Relaxed structures from a DFT study of an adatom of Ti on free-standing monolayer antimonene (buckled honeycomb)

They can include metastable forms and reference structures, such as a clean host or a free molecule. Learned potentials proposed many of the starting structures, and made any amorphous part.

A slab (Sb72Ti, charge -1, net moment 1 μB), relaxed in HSE06:
73
Lattice="24.4802 0 0 -12.2401 21.2005 0 0 0 18" pbc="T T F"
Sb 0.258 0.967 7.162
Sb -1.607 2.882 8.173
Sb 2.324 3.744 8.262
Sb -8.057 21.137 8.272
Sb -0.018 7.064 8.353
Sb -2.069 10.558 8.541
Sb -6.166 17.646 8.539
Sb 8.18 0.035 8.559
Sb 6.215 3.626 8.587
Sb 4.197 7.125 8.603
Sb 2.066 10.607 8.573
Sb -4.104 14.112 8.567
Sb 0.01 14.136 8.585
Sb -2.034 17.672 8.569
Sb 12.233 0.023 8.736
Sb 18.314 10.574 8.693
Sb 16.26 14.128 8.692
Sb 10.256 3.576 8.778
Sb 20.394 6.875 8.772
Sb 8.214 7.114 8.85
Sb 6.184 10.645 8.789
Sb 4.112 14.164 8.777
Sb 2.066 17.674 8.752
Sb 16.28 0.008 8.902
Sb 14.284 3.541 8.87
Sb 16.333 7.031 8.875
Sb 12.263 7.089 8.919
Sb 10.218 10.64 8.948
Sb 14.256 10.601 8.874
Sb 8.176 14.165 8.943
Sb 14.087 17.796 8.855
Sb 18.433 3.511 9.018
Sb 12.203 14.191 8.952
Sb 6.175 17.721 9.012
Sb 20.384 0.005 9.081
Sb 10.224 17.752 9.154
Sb 1.994 1.231 9.534
Ti 11.595 21.195 9.527
Sb 0.087 4.585 9.773
Sb 6.041 1.185 10.048
Sb -1.954 8.185 10.127
Sb 1.99 8.173 10.066
Sb -0.027 11.745 10.14
Sb -4.119 18.848 10.121
Sb -8.135 18.971 10.126
Sb 4.158 4.769 10.181
Sb -4.061 11.766 10.189
Sb -6.115 15.321 10.19
Sb -2.062 15.304 10.156
Sb 10.14 1.162 10.293
Sb 4.035 11.752 10.299
Sb 1.979 15.282 10.299
Sb -0.058 18.822 10.27
Sb 14.198 1.169 10.447
Sb 8.168 4.691 10.354
Sb 18.449 8.232 10.357
Sb 6.1 8.283 10.368
Sb 16.36 11.814 10.358
Sb 14.345 15.402 10.394
Sb 12.245 4.701 10.475
Sb 16.323 4.697 10.51
Sb 10.216 8.262 10.522
Sb 14.329 8.257 10.498
Sb 8.132 11.796 10.512
Sb 12.275 11.814 10.533
Sb 6.08 15.294 10.51
Sb 4.004 18.839 10.486
Sb 18.259 1.15 10.6
Sb 10.176 15.31 10.62
Sb 22.014 1.759 10.656
Sb 8.142 18.876 10.736
Sb 20.233 4.832 10.751
Sb 12.278 18.755 10.838

A slab (Sb72Ti, charge -2), relaxed in r2SCAN+rVV10:
73
Lattice="24.4254 0 0 -12.2127 21.153 0 0 0 18" pbc="T T F"
Sb 22.102 3.694 7.238
Sb -0.027 14.088 7.92
Sb 4.115 14.079 7.936
Sb 2.036 17.665 7.94
Sb 2.053 10.531 8.035
Sb -2.091 17.665 8.046
Sb -2.026 10.49 8.139
Sb -4.123 14.068 8.115
Sb 6.15 17.639 8.055
Sb 16.358 0.035 8.178
Sb 12.217 0.066 8.157
Sb 6.163 10.541 8.193
Sb 8.198 14.071 8.192
Sb 8.102 0.055 8.314
Sb 18.337 3.514 8.284
Sb -4.055 7.034 8.266
Sb 18.29 10.519 8.347
Sb 16.257 14.089 8.329
Sb -6.171 17.644 8.291
Sb 10.178 3.554 8.373
Sb 14.281 3.576 8.388
Sb 4.01 6.984 8.379
Sb 8.147 7.035 8.391
Sb 16.284 7.045 8.422
Sb 10.207 10.556 8.399
Sb 14.249 10.565 8.447
Sb 12.224 14.105 8.368
Sb 10.199 17.716 8.377
Sb 6.007 3.54 8.478
Sb 12.22 7.049 8.469
Sb 14.183 17.712 8.454
Sb 4.01 0.039 8.627
Sb 20.592 0.133 8.59
Sb 0.005 6.774 8.575
Sb -0.021 0.324 8.806
Sb 1.748 3.383 8.808
Ti -1.145 3.014 9.456
Sb 2.032 15.275 9.494
Sb 20.682 4.514 9.6
Sb 0.041 11.792 9.609
Sb 4.041 11.79 9.63
Sb -2 15.276 9.601
Sb 6.059 15.279 9.638
Sb 4.056 18.742 9.639
Sb 0.015 18.765 9.624
Sb 14.287 1.112 9.823
Sb -3.998 11.75 9.776
Sb -6.056 15.254 9.843
Sb -4.038 18.779 9.809
Sb 10.22 1.14 9.885
Sb 18.306 1.19 9.922
Sb -2.056 8.234 9.894
Sb 6.053 8.234 9.913
Sb 2.026 8.363 9.888
Sb 8.096 11.778 9.875
Sb 10.149 15.317 9.904
Sb 8.024 18.74 9.903
Sb 8.11 4.69 10.014
Sb 12.22 4.667 10.037
Sb 16.348 4.687 10.013
Sb 10.151 8.223 10.041
Sb 18.366 8.186 9.991
Sb 12.207 11.78 10.024
Sb 16.319 11.767 9.996
Sb 14.245 15.309 9.98
Sb 6.177 1.189 10.081
Sb 14.274 8.217 10.07
Sb -8.12 18.73 10.063
Sb 4.055 4.79 10.171
Sb 12.132 18.769 10.161
Sb 2.132 1.118 10.47
Sb 22.269 0.821 10.762
Sb 0.246 4.989 10.757

A slab (Sb72Ti, charge -2), relaxed in r2SCAN+rVV10:
73
Lattice="24.4254 0 0 -12.2127 21.153 0 0 0 18" pbc="T T F"
Sb -1.827 4.424 6.999
Sb 18.417 3.376 7.935
Sb -2.055 17.619 7.928
Sb 8.097 0.032 7.992
Sb 12.207 0.02 8.028
Sb 2.016 3.518 7.98
Sb -2.042 10.571 7.999
Sb -4.122 14.047 7.988
Sb 0.019 14.041 8.044
Sb -6.177 17.604 7.982
Sb -8.243 21.148 8.04
Sb 2.045 17.575 8.077
Sb 4.072 21.086 8.104
Sb 6.058 3.586 8.171
Sb 10.208 3.559 8.195
Sb 14.361 3.568 8.201
Sb 0.009 7.042 8.237
Sb 18.319 10.46 8.227
Sb 16.211 14.073 8.168
Sb 14.144 17.643 8.167
Sb 24.194 0.194 8.264
Sb 4.034 7.101 8.341
Sb 16.357 7.063 8.325
Sb 2.057 10.495 8.305
Sb 4.091 14.043 8.285
Sb 6.101 17.551 8.268
Sb 10.135 17.604 8.343
Sb 8.166 21.107 8.29
Sb 12.201 7.049 8.363
Sb 8.14 7.071 8.384
Sb 14.239 10.51 8.385
Sb 12.168 14.046 8.373
Sb 8.141 14.053 8.448
Sb 20.361 6.655 8.527
Sb 6.11 10.548 8.475
Sb 10.168 10.549 8.495
Ti 21.081 3.622 9.001
Sb -0.364 4.507 9.464
Sb -2.071 15.271 9.549
Sb -4.1 18.789 9.539
Sb 6.042 1.141 9.638
Sb -6.097 15.288 9.638
Sb -0.051 18.784 9.59
Sb 10.144 1.117 9.663
Sb 14.245 1.135 9.687
Sb 2.001 1.248 9.682
Sb 18.262 1.182 9.727
Sb 16.576 4.603 9.742
Sb -4.022 11.75 9.665
Sb -0.09 11.733 9.706
Sb 1.962 15.266 9.74
Sb -8.149 18.798 9.661
Sb 3.946 4.647 9.774
Sb -2.06 8.237 9.771
Sb 16.353 11.748 9.844
Sb 14.253 15.326 9.837
Sb 3.999 18.765 9.765
Sb 12.184 18.927 9.824
Sb 8.135 4.629 9.854
Sb 12.271 4.627 9.861
Sb 8.077 18.777 9.924
Sb 14.293 8.137 9.977
Sb 2.031 8.226 10.014
Sb 6.069 8.154 10.029
Sb 10.183 8.154 10.047
Sb 18.309 8.227 10.021
Sb 3.994 11.742 9.974
Sb 12.256 11.729 10.041
Sb 6.044 15.264 9.957
Sb 10.187 15.286 10.01
Sb 22.213 1.199 10.061
Sb 8.13 11.732 10.107
Sb 20.922 5.326 11.001

A slab (Sb72Ti, charge -2), relaxed in r2SCAN+rVV10:
73
Lattice="24.4254 0 0 -12.2127 21.153 0 0 0 18" pbc="T T F"
Sb 0.192 0.339 7.224
Sb -2.01 10.546 7.882
Sb 18.268 10.549 7.901
Sb -4.072 14.126 7.882
Sb 20.331 6.998 8.025
Sb 0.053 14.134 7.985
Sb 16.236 14.11 8.005
Sb -0.019 6.943 8.116
Sb 2.079 10.531 8.069
Sb -6.176 17.655 8.123
Sb -2.038 17.692 8.091
Sb 2.025 3.501 8.246
Sb 16.227 7.01 8.174
Sb 14.189 10.54 8.154
Sb 4.13 14.112 8.235
Sb -8.172 21.128 8.25
Sb 12.207 0.029 8.321
Sb 8.098 0.051 8.334
Sb 4.096 6.993 8.31
Sb 6.134 10.566 8.279
Sb 10.163 10.577 8.322
Sb 12.184 14.185 8.322
Sb 2.08 17.683 8.258
Sb 16.381 0.02 8.45
Sb 6.097 3.522 8.383
Sb 10.17 3.525 8.422
Sb 14.244 3.511 8.361
Sb 18.385 3.46 8.38
Sb 8.136 7.036 8.404
Sb 12.182 7.029 8.362
Sb 8.203 14.191 8.4
Sb 14.029 17.753 8.537
Sb 22.379 3.219 8.58
Sb 6.167 17.665 8.584
Sb 10.2 17.973 8.755
Sb 8.406 21.019 8.8
Sb -4.067 11.745 9.449
Ti 11.3 20.676 9.435
Sb 1.706 0.988 9.584
Sb -2.076 8.261 9.586
Sb 18.343 8.269 9.609
Sb -0.038 11.752 9.551
Sb 16.325 11.757 9.597
Sb -6.087 15.209 9.583
Sb -2.053 15.239 9.56
Sb 1.956 8.218 9.74
Sb 1.998 15.251 9.75
Sb 14.287 8.253 9.844
Sb 4.016 11.724 9.79
Sb 14.357 15.217 9.847
Sb -4.104 18.736 9.762
Sb -0.044 18.763 9.825
Sb 0.022 4.69 9.878
Sb 16.33 4.707 9.899
Sb 20.358 4.845 9.895
Sb 8.143 11.789 9.929
Sb 12.236 11.791 9.858
Sb -8.115 18.801 9.881
Sb 10.162 1.139 9.983
Sb 6.03 1.156 9.964
Sb 14.265 1.161 9.976
Sb 4.033 4.671 9.967
Sb 8.115 4.687 10.026
Sb 12.233 4.696 10.004
Sb 6.069 8.247 9.951
Sb 10.177 8.254 9.981
Sb 6.077 15.196 10.011
Sb 3.998 18.811 10.038
Sb 10.256 15.261 10.098
Sb 18.313 1.264 10.169
Sb 8.043 18.732 10.434
Sb 12.346 18.468 10.695
Sb 22.111 1.455 10.776

A slab (Sb72Ti, charge -2, net moment 2 μB), relaxed in r2SCAN+rVV10:
73
Lattice="24.4254 0 0 -12.2127 21.153 0 0 0 18" pbc="T T F"
Sb -1.517 3.393 7.099
Sb 8.042 21.026 7.416
Sb 18.281 3.506 7.459
Sb 3.958 21.065 7.61
Sb -0.008 0.037 7.737
Sb 12.139 0.011 7.837
Sb 2.001 17.541 7.842
Sb 6.058 17.512 7.809
Sb 10.197 17.567 7.846
Sb 2.206 3.618 7.92
Sb 14.285 3.588 7.898
Sb -6.169 17.634 7.914
Sb -2.078 17.608 7.861
Sb 14.213 17.631 7.944
Sb 8.06 0.039 7.956
Sb 3.972 0.069 7.966
Sb -2.038 10.617 8.025
Sb 0.012 14.047 7.994
Sb -4.119 14.062 7.965
Sb 16.249 14.072 8.022
Sb 10.19 3.562 8.097
Sb 16.315 7.082 8.092
Sb 18.336 10.49 8.147
Sb 4.038 14.002 8.099
Sb 8.127 14.028 8.104
Sb 12.191 14.038 8.095
Sb 6.103 3.601 8.199
Sb 12.167 7.039 8.194
Sb -0.079 7.082 8.195
Sb 14.233 10.529 8.187
Sb 4.058 7.031 8.323
Sb 8.113 7.036 8.329
Sb 2.021 10.467 8.255
Sb 6.101 10.525 8.31
Sb 10.164 10.534 8.276
Sb 20.372 6.873 8.526
Ti 20.789 4.05 8.633
Sb 18.305 1.156 9.036
Sb 22.143 1.303 9.007
Sb 8.097 18.866 9.272
Sb 14.277 1.133 9.355
Sb 16.501 4.566 9.416
Sb -0.013 18.795 9.428
Sb 4.044 18.814 9.353
Sb 1.885 1.275 9.48
Sb -0.472 4.571 9.506
Sb -2.062 15.284 9.517
Sb -8.179 18.818 9.548
Sb -4.099 18.793 9.496
Sb 12.148 18.883 9.461
Sb 6.032 1.143 9.636
Sb 10.156 1.119 9.565
Sb -6.128 15.315 9.565
Sb 1.996 15.305 9.602
Sb 6.071 15.304 9.615
Sb 10.158 15.334 9.623
Sb 14.234 15.316 9.62
Sb 12.304 4.615 9.687
Sb -4.052 11.779 9.662
Sb -0.063 11.768 9.701
Sb 16.308 11.762 9.706
Sb 4.035 4.627 9.835
Sb 14.268 8.148 9.769
Sb 4.024 11.743 9.843
Sb 12.231 11.758 9.811
Sb 8.223 4.631 9.851
Sb 1.952 8.131 9.901
Sb 10.187 8.187 9.902
Sb 18.226 8.209 9.874
Sb -2.015 8.358 9.851
Sb 8.14 11.779 9.859
Sb 6.079 8.199 9.96
Sb 21.302 5.338 10.901

A slab (Sb72Ti, charge -2), relaxed in HSE06:
73
Lattice="24.4802 0 0 -12.2401 21.2005 0 0 0 18" pbc="T T F"
Sb 0.137 0.451 7.237
Sb -2.009 10.566 7.804
Sb 18.312 10.581 7.802
Sb -4.078 14.158 7.785
Sb 20.384 7.013 7.947
Sb 0.052 14.166 7.895
Sb 16.272 14.157 7.903
Sb 2.078 10.556 7.999
Sb -6.183 17.705 8.035
Sb -2.04 17.734 7.994
Sb -0.013 6.951 8.057
Sb 16.27 7.026 8.082
Sb 14.218 10.574 8.051
Sb 4.136 14.147 8.135
Sb 12.235 0.039 8.223
Sb 8.115 0.06 8.247
Sb 2.037 3.506 8.205
Sb 4.107 7.019 8.244
Sb 6.149 10.597 8.197
Sb 10.182 10.608 8.224
Sb 12.21 14.225 8.213
Sb 2.086 17.726 8.15
Sb -8.198 21.18 8.199
Sb 16.418 0.032 8.348
Sb 6.108 3.538 8.321
Sb 10.192 3.543 8.333
Sb 14.279 3.526 8.267
Sb 18.434 3.475 8.297
Sb 8.151 7.056 8.325
Sb 12.21 7.051 8.264
Sb 8.221 14.227 8.291
Sb 6.182 17.712 8.464
Sb 14.068 17.81 8.474
Sb 22.442 3.192 8.552
Sb 10.254 18.055 8.665
Sb 8.453 21.094 8.731
Sb -4.08 11.774 9.341
Ti 11.344 20.763 9.444
Sb -2.079 8.279 9.5
Sb 18.387 8.297 9.502
Sb -0.039 11.787 9.461
Sb 16.359 11.794 9.478
Sb -6.098 15.247 9.47
Sb -2.058 15.281 9.451
Sb 1.739 1.014 9.569
Sb 2.004 15.295 9.637
Sb 1.962 8.241 9.664
Sb 14.32 8.279 9.729
Sb 4.027 11.763 9.693
Sb 12.266 11.824 9.738
Sb 14.382 15.259 9.733
Sb -4.104 18.785 9.658
Sb -0.037 18.811 9.708
Sb 0.025 4.698 9.816
Sb 16.369 4.725 9.794
Sb 20.399 4.862 9.812
Sb 8.163 11.828 9.819
Sb -8.116 18.838 9.802
Sb 10.189 1.148 9.876
Sb 6.052 1.159 9.88
Sb 14.296 1.167 9.863
Sb 4.05 4.703 9.898
Sb 8.142 4.704 9.937
Sb 12.264 4.715 9.896
Sb 6.087 8.278 9.863
Sb 10.204 8.28 9.874
Sb 6.093 15.245 9.886
Sb 4.015 18.857 9.912
Sb 10.276 15.333 9.962
Sb 18.357 1.264 10.065
Sb 8.064 18.779 10.309
Sb 12.379 18.501 10.632
Sb 22.121 1.463 10.763

A slab (Sb72Ti, charge +2), relaxed in HSE06:
73
Lattice="24.4802 0 0 -12.2401 21.2005 0 0 0 18" pbc="T T F"
Sb -0.36 1.292 6.976
Sb 16.329 7.049 7.58
Sb -3.927 7.04 7.685
Sb 12.209 7.067 7.735
Sb -6.043 10.58 7.74
Sb 14.268 10.644 7.717
Sb 18.39 3.39 7.779
Sb 10.192 3.527 7.837
Sb 14.286 3.458 7.758
Sb -8.134 14.14 7.797
Sb -8.249 21.168 7.813
Sb 10.163 10.642 7.926
Sb -4.04 14.16 7.903
Sb -6.149 17.679 7.874
Sb -4.177 21.192 7.902
Sb 8.117 7.094 8.033
Sb -1.958 10.615 8.004
Sb 12.216 14.221 7.96
Sb -2.018 17.653 8.013
Sb -0.026 21.138 7.98
Sb 6.097 3.616 8.068
Sb 14.124 17.747 8.142
Sb 6.114 10.648 8.241
Sb 0.063 14.127 8.182
Sb 8.154 14.248 8.242
Sb 4.118 21.095 8.18
Sb 0.034 6.995 8.291
Sb 2.073 10.562 8.299
Sb 2.087 17.649 8.279
Sb 2.144 3.807 8.352
Sb 4.073 7.049 8.37
Sb 4.094 14.135 8.355
Sb 6.174 17.706 8.577
Sb 10.171 18.014 8.656
Sb -1.71 3.045 8.89
Sb 1.603 1.057 9.086
Ti 11.269 20.903 9.125
Sb 8.337 21.151 9.05
Sb 18.377 8.125 9.246
Sb 20.343 4.728 9.336
Sb 16.336 4.753 9.277
Sb 14.323 8.234 9.259
Sb 16.348 11.723 9.343
Sb 12.289 4.723 9.37
Sb 5.988 1.16 9.522
Sb 10.131 1.203 9.494
Sb 10.285 8.25 9.493
Sb -4.118 11.77 9.479
Sb 12.287 11.771 9.459
Sb 14.357 15.247 9.538
Sb -6.143 15.303 9.47
Sb -4.137 18.848 9.53
Sb -8.153 18.897 9.533
Sb 14.229 1.242 9.557
Sb 8.262 4.695 9.585
Sb -2.174 8.248 9.596
Sb -2.092 15.308 9.647
Sb 8.279 11.795 9.737
Sb -0.069 18.87 9.713
Sb 18.188 1.387 9.805
Sb 6.226 8.265 9.83
Sb -0.046 11.764 9.791
Sb 10.322 15.322 9.791
Sb 4.096 11.752 9.936
Sb 2.005 15.308 9.915
Sb 4.296 4.695 9.999
Sb 2.014 8.23 9.96
Sb 6.141 15.241 10.018
Sb 4.001 18.895 10.001
Sb 0.185 4.802 10.135
Sb 12.474 18.736 10.263
Sb 8.072 18.71 10.475
Sb 22.279 1.215 11.024

A slab (Sb72Ti), relaxed in HSE06:
73
Lattice="24.4802 0 0 -12.2401 21.2005 0 0 0 18" pbc="T T F"
Sb 0.222 0.153 7.14
Sb -4.076 7.093 8.435
Sb 16.309 7.056 8.444
Sb -6.126 10.615 8.379
Sb 14.269 3.526 8.519
Sb 1.975 3.613 8.478
Sb 12.203 7.066 8.504
Sb -2.002 10.623 8.471
Sb 14.247 10.619 8.475
Sb -8.158 14.141 8.456
Sb -4.053 14.163 8.458
Sb -6.151 17.66 8.536
Sb -8.133 21.116 8.458
Sb 8.113 0.004 8.587
Sb 12.25 -0.001 8.607
Sb 6.082 3.531 8.56
Sb 10.168 3.526 8.551
Sb 18.411 3.54 8.601
Sb 4.052 7.045 8.644
Sb -0.022 7.056 8.563
Sb 8.121 7.07 8.594
Sb 2.062 10.606 8.623
Sb 10.173 10.616 8.592
Sb 0.051 14.167 8.587
Sb -2.032 17.69 8.568
Sb 16.387 -0.002 8.695
Sb 6.119 10.623 8.69
Sb 4.121 14.16 8.738
Sb 12.254 14.184 8.66
Sb 2.083 17.691 8.698
Sb 22.399 3.376 8.785
Sb 8.186 14.196 8.766
Sb 14.118 17.723 8.795
Sb 6.2 17.714 8.93
Sb 10.227 17.865 9.096
Sb 8.345 21.132 9.077
Sb 1.624 0.942 9.449
Ti 11.387 20.725 9.403
Sb 18.356 8.28 10.008
Sb -4.097 11.779 10.017
Sb 16.342 11.773 10.027
Sb 12.23 4.718 10.122
Sb 16.302 4.737 10.111
Sb 14.281 8.247 10.062
Sb -2.086 8.282 10.093
Sb -6.112 15.272 10.087
Sb -2.052 15.31 10.137
Sb 6.039 1.18 10.169
Sb 10.176 1.187 10.181
Sb 14.284 1.226 10.2
Sb 4.034 4.643 10.198
Sb 0.002 4.716 10.2
Sb 8.13 4.693 10.173
Sb 20.381 4.852 10.189
Sb 1.99 8.233 10.213
Sb 6.107 8.224 10.25
Sb 10.2 8.234 10.165
Sb -0.025 11.791 10.163
Sb 12.253 11.759 10.172
Sb 14.386 15.252 10.221
Sb -4.113 18.827 10.16
Sb -8.148 18.861 10.187
Sb -0.025 18.857 10.229
Sb 18.374 1.274 10.329
Sb 4.062 11.769 10.296
Sb 8.195 11.772 10.286
Sb 2.029 15.324 10.287
Sb 6.132 15.285 10.424
Sb 10.282 15.3 10.388
Sb 4.048 18.897 10.383
Sb 8.108 18.829 10.744
Sb 22.306 1.444 10.856
Sb 12.399 18.63 10.86

A slab (Sb72Ti, charge -1, net moment 1 μB), relaxed in HSE06:
73
Lattice="24.4802 0 0 -12.2401 21.2005 0 0 0 18" pbc="T T F"
Sb -2.059 4.24 7.095
Sb 0.054 7.029 7.879
Sb 20.341 7.018 7.897
Sb 2.244 3.408 8.014
Sb -2.04 10.534 7.997
Sb 8.177 0.009 8.124
Sb 12.233 0.01 8.148
Sb 18.156 3.407 8.081
Sb 4.132 7.103 8.105
Sb 16.269 7.095 8.143
Sb 2.077 10.585 8.091
Sb 18.322 10.577 8.102
Sb -4.088 14.101 8.059
Sb 0.011 14.104 8.065
Sb -2.036 17.659 8.069
Sb 6.176 3.547 8.195
Sb 14.229 3.545 8.239
Sb 10.204 3.561 8.243
Sb 4.12 14.147 8.217
Sb 16.28 14.141 8.205
Sb -6.144 17.658 8.156
Sb 2.069 17.663 8.186
Sb -8.147 21.159 8.243
Sb 8.191 7.084 8.291
Sb 12.213 7.082 8.308
Sb 6.164 10.637 8.265
Sb 14.237 10.633 8.275
Sb 14.249 17.704 8.322
Sb 4.072 21.163 8.302
Sb 10.201 10.628 8.357
Sb 8.185 14.191 8.369
Sb 12.211 14.19 8.363
Sb 6.146 17.707 8.355
Sb 10.198 17.816 8.507
Sb -0.068 0.204 8.701
Sb 20.464 0.211 8.76
Ti 22.443 2.358 8.999
Sb -0.063 4.504 9.246
Sb 20.47 4.508 9.299
Sb -2.038 8.097 9.495
Sb -4.052 11.723 9.638
Sb -0.026 11.722 9.637
Sb -2.042 15.284 9.649
Sb 4.086 4.75 9.707
Sb 2.013 8.208 9.652
Sb 18.393 8.208 9.676
Sb -6.077 15.28 9.726
Sb 1.996 15.276 9.743
Sb -4.055 18.83 9.699
Sb -0.032 18.829 9.719
Sb 6.169 1.167 9.77
Sb 10.195 1.152 9.769
Sb 14.223 1.166 9.815
Sb 16.308 4.755 9.762
Sb 6.09 8.251 9.824
Sb 14.306 8.255 9.847
Sb 4.04 11.767 9.791
Sb 16.36 11.772 9.795
Sb 2.243 1.304 9.924
Sb 8.166 4.703 9.864
Sb 12.223 4.704 9.885
Sb 10.196 8.255 9.94
Sb 8.149 11.81 9.942
Sb 12.249 11.813 9.944
Sb 6.083 15.329 9.915
Sb 14.319 15.336 9.897
Sb -8.11 18.817 9.859
Sb 4.029 18.811 9.904
Sb 18.156 1.305 9.993
Sb 10.201 15.38 10.006
Sb 8.107 18.886 10.125
Sb 12.302 18.894 10.102
Sb 22.463 0.479 10.905

A slab (Sb72Ti, charge -1, net moment 1 μB), relaxed in HSE06:
73
Lattice="24.4802 0 0 -12.2401 21.2005 0 0 0 18" pbc="T T F"
Sb 0.157 0.553 7.222
Sb -2.014 10.561 8.001
Sb 18.321 10.58 8.005
Sb -4.075 14.138 7.986
Sb 20.376 7.028 8.108
Sb 2.058 10.56 8.13
Sb 0.036 14.145 8.073
Sb 16.284 14.13 8.076
Sb -6.17 17.67 8.133
Sb -2.032 17.694 8.122
Sb 8.128 0.029 8.25
Sb 2.06 3.528 8.234
Sb -0.026 6.953 8.171
Sb 16.296 7.016 8.23
Sb 14.234 10.586 8.205
Sb -8.167 21.168 8.186
Sb 12.246 0.02 8.295
Sb 6.115 3.54 8.301
Sb 10.203 3.532 8.337
Sb 4.096 7.027 8.267
Sb 12.217 7.045 8.323
Sb 8.156 7.054 8.338
Sb 6.148 10.595 8.275
Sb 10.192 10.597 8.328
Sb 4.116 14.141 8.252
Sb 2.086 17.693 8.266
Sb 16.359 0.023 8.44
Sb 14.284 3.523 8.362
Sb 8.195 14.159 8.393
Sb 12.223 14.183 8.382
Sb 18.418 3.493 8.457
Sb 6.19 17.703 8.504
Sb 14.109 17.763 8.505
Sb 22.439 3.226 8.604
Sb 10.262 17.792 8.729
Sb 8.272 21.193 8.803
Ti 11.337 20.801 9.402
Sb 1.787 1.023 9.538
Sb -4.079 11.762 9.558
Sb -0.028 11.769 9.649
Sb -6.103 15.257 9.645
Sb -2.055 15.282 9.64
Sb -2.069 8.253 9.674
Sb 18.385 8.286 9.692
Sb 16.358 11.785 9.678
Sb -4.103 18.801 9.743
Sb 1.984 8.218 9.762
Sb 14.3 8.255 9.846
Sb 4.04 11.749 9.805
Sb 2.006 15.284 9.789
Sb -0.03 18.812 9.817
Sb -8.112 18.862 9.849
Sb 10.172 1.147 9.898
Sb 6.068 1.159 9.863
Sb 0.053 4.674 9.895
Sb 4.086 4.709 9.915
Sb 8.143 4.69 9.933
Sb 16.327 4.734 9.945
Sb 20.42 4.858 9.95
Sb 6.089 8.249 9.897
Sb 10.195 8.242 9.936
Sb 8.149 11.765 9.934
Sb 12.264 11.767 9.899
Sb 14.392 15.272 9.878
Sb 14.248 1.17 9.968
Sb 12.236 4.706 9.951
Sb 6.095 15.261 9.974
Sb 4.041 18.836 9.999
Sb 10.216 15.277 10.089
Sb 18.315 1.212 10.168
Sb 8.108 18.783 10.324
Sb 12.35 18.501 10.596
Sb 22.073 1.45 10.778

A slab (Sb72Ti, charge -2), relaxed in HSE06:
73
Lattice="24.4802 0 0 -12.2401 21.2005 0 0 0 18" pbc="T T F"
Sb 0.11 0.474 7.233
Sb -2.016 10.565 7.785
Sb 18.311 10.583 7.818
Sb -4.083 14.161 7.799
Sb 20.378 7.014 7.949
Sb 2.073 10.552 7.939
Sb 0.04 14.168 7.862
Sb 16.279 14.159 7.932
Sb -0.018 6.948 8.023
Sb -2.045 17.736 8.003
Sb 16.271 7.027 8.103
Sb 6.157 10.595 8.13
Sb 14.227 10.573 8.065
Sb 4.13 14.149 8.062
Sb -6.18 17.704 8.067
Sb 2.079 17.732 8.118
Sb 12.232 0.041 8.234
Sb 2.034 3.501 8.178
Sb 4.11 7.016 8.191
Sb 10.195 10.601 8.196
Sb 8.225 14.224 8.229
Sb 12.225 14.219 8.203
Sb -8.197 21.168 8.203
Sb 16.416 0.041 8.339
Sb 8.117 0.057 8.263
Sb 6.114 3.534 8.301
Sb 10.2 3.54 8.343
Sb 14.281 3.528 8.286
Sb 18.435 3.478 8.308
Sb 12.218 7.047 8.272
Sb 8.16 7.05 8.295
Sb 6.183 17.719 8.414
Sb 22.436 3.189 8.548
Sb 14.078 17.804 8.485
Sb 10.257 18.042 8.65
Sb 8.459 21.089 8.726
Sb -4.071 11.771 9.347
Sb -0.028 11.783 9.422
Ti 11.333 20.778 9.441
Sb -2.07 8.279 9.484
Sb 18.391 8.298 9.517
Sb 16.363 11.793 9.502
Sb -6.09 15.246 9.501
Sb -2.048 15.277 9.45
Sb 1.732 1.016 9.554
Sb 1.968 8.242 9.611
Sb 4.032 11.764 9.619
Sb 2.01 15.29 9.588
Sb 14.319 8.281 9.748
Sb 12.261 11.82 9.734
Sb -4.097 18.786 9.682
Sb -0.029 18.805 9.705
Sb 0.028 4.701 9.791
Sb 16.372 4.725 9.813
Sb 20.401 4.868 9.819
Sb 6.085 8.285 9.808
Sb 8.158 11.828 9.764
Sb 6.09 15.24 9.815
Sb 14.377 15.256 9.75
Sb -8.117 18.84 9.826
Sb 10.189 1.15 9.893
Sb 6.043 1.166 9.877
Sb 14.3 1.162 9.872
Sb 4.051 4.712 9.86
Sb 8.136 4.71 9.924
Sb 12.264 4.717 9.913
Sb 10.198 8.283 9.858
Sb 10.264 15.33 9.921
Sb 4.018 18.849 9.877
Sb 18.356 1.259 10.064
Sb 8.055 18.761 10.283
Sb 12.364 18.505 10.619
Sb 22.115 1.473 10.767
